Relaxed structures: Fm-3m BaSe(100) on P63/m LaBr3(11-20)

3 cells of BaSe(100) on 1 of LaBr3(11-20), with [011] along [0001]; the film is strained by −1.5% and −3.4% in the plane and +1.0% along its normal. The learned potential PET-MAD placed the film on the substrate, for up to three pairs of terminations. DFT then relaxed up to 6 Å on each side of the interface, with the rest of the substrate held and the rest of the film rigid, and the same atoms of each slab alone.

The interface (18 Ba, 30 Br, 10 La and 18 Se atoms), relaxed in r2SCAN+rVV10:
76
Lattice="4.5152 0 0 0 13.8097 0 0 0 53.76" pbc="T T F"
Br 3.391 11.429 7.236
Br 1.132 0.563 7.944
Br 1.131 4.007 8.207
La 1.127 11.553 9.244
La 3.385 2.316 9.306
Br 3.39 9.52 10.082
Br 3.386 13.232 10.519
Br 3.388 4.839 11.097
Br 1.131 2.053 11.39
Br 1.13 7.487 11.98
Br 1.128 11.137 12.373
La 1.129 4.603 13.22
La 3.386 9.207 13.22
Br 3.386 2.658 14.067
Br 3.386 6.309 14.481
Br 3.386 11.747 15.098
Br 1.129 8.967 15.328
Br 1.129 0.595 15.945
Br 1.129 4.247 16.359
La 3.386 2.302 17.206
La 1.129 11.508 17.206
Br 3.386 9.563 18.053
Br 3.386 13.214 18.467
Br 3.386 4.843 19.084
Br 1.129 2.062 19.314
Br 1.129 7.5 19.931
Br 1.129 11.152 20.346
La 1.129 4.603 21.193
La 3.386 9.207 21.193
Br 3.374 2.631 22.004
Br 3.386 6.312 22.434
Br 3.414 11.702 23.091
Br 1.155 8.936 23.339
Br 1.096 0.494 23.844
Br 1.092 4.281 24.301
La 3.298 2.21 25.065
La 1.191 11.438 25.198
Br 3.514 9.707 26.271
Br 3.394 13.241 26.491
Br 0.958 2.339 27.064
Se 2.568 11.434 29.827
Se 2.625 6.812 29.875
Ba 0.334 9.111 29.853
Ba 0.374 13.767 29.92
Ba 0.398 4.516 29.957
Se 2.69 2.228 30.082
Se 0.375 4.538 33.225
Ba 2.628 6.833 33.193
Se 0.366 9.133 33.161
Ba 2.623 11.428 33.176
Se 0.371 13.719 33.205
Ba 2.632 2.223 33.266
Se 2.628 2.225 36.54
Ba 0.371 4.527 36.54
Se 2.628 6.828 36.54
Ba 0.371 9.13 36.54
Se 2.628 11.432 36.54
Ba 0.371 13.733 36.54
Ba 2.628 2.225 39.878
Se 0.371 4.527 39.878
Ba 2.628 6.828 39.878
Se 0.371 9.13 39.878
Ba 2.628 11.432 39.878
Se 0.371 13.733 39.878
Se 2.632 2.232 43.217
Ba 0.373 4.532 43.219
Se 2.632 6.836 43.217
Ba 0.373 9.135 43.219
Se 2.632 11.439 43.217
Ba 0.373 13.739 43.219
Ba 2.632 2.23 46.485
Se 0.375 4.533 46.502
Ba 2.632 6.833 46.485
Se 0.375 9.136 46.502
Ba 2.632 11.436 46.485
Se 0.375 13.739 46.502

The strained slab of Fm-3m BaSe(100) alone (18 Ba and 18 Se atoms), relaxed in r2SCAN+rVV10:
36
Lattice="4.5152 0 0 0 13.8097 0 0 0 30.24" pbc="T T F"
Se 2.639 2.231 6.828
Ba 0.381 4.532 6.846
Se 2.639 6.835 6.828
Ba 0.381 9.135 6.846
Se 2.639 11.438 6.828
Ba 0.381 13.738 6.846
Ba 2.636 2.23 10.109
Se 0.379 4.533 10.112
Ba 2.636 6.833 10.109
Se 0.379 9.136 10.112
Ba 2.636 11.436 10.109
Se 0.379 13.74 10.112
Se 2.635 2.225 13.45
Ba 0.377 4.527 13.45
Se 2.635 6.829 13.45
Ba 0.377 9.13 13.45
Se 2.635 11.432 13.45
Ba 0.377 13.733 13.45
Ba 2.635 2.225 16.788
Se 0.377 4.527 16.788
Ba 2.635 6.829 16.788
Se 0.377 9.13 16.788
Ba 2.635 11.432 16.788
Se 0.377 13.733 16.788
Se 2.639 2.233 20.127
Ba 0.38 4.532 20.13
Se 2.639 6.836 20.127
Ba 0.38 9.136 20.13
Se 2.639 11.439 20.127
Ba 0.38 13.739 20.13
Ba 2.639 2.23 23.395
Se 0.382 4.533 23.413
Ba 2.639 6.833 23.395
Se 0.382 9.136 23.413
Ba 2.639 11.437 23.395
Se 0.382 13.74 23.413
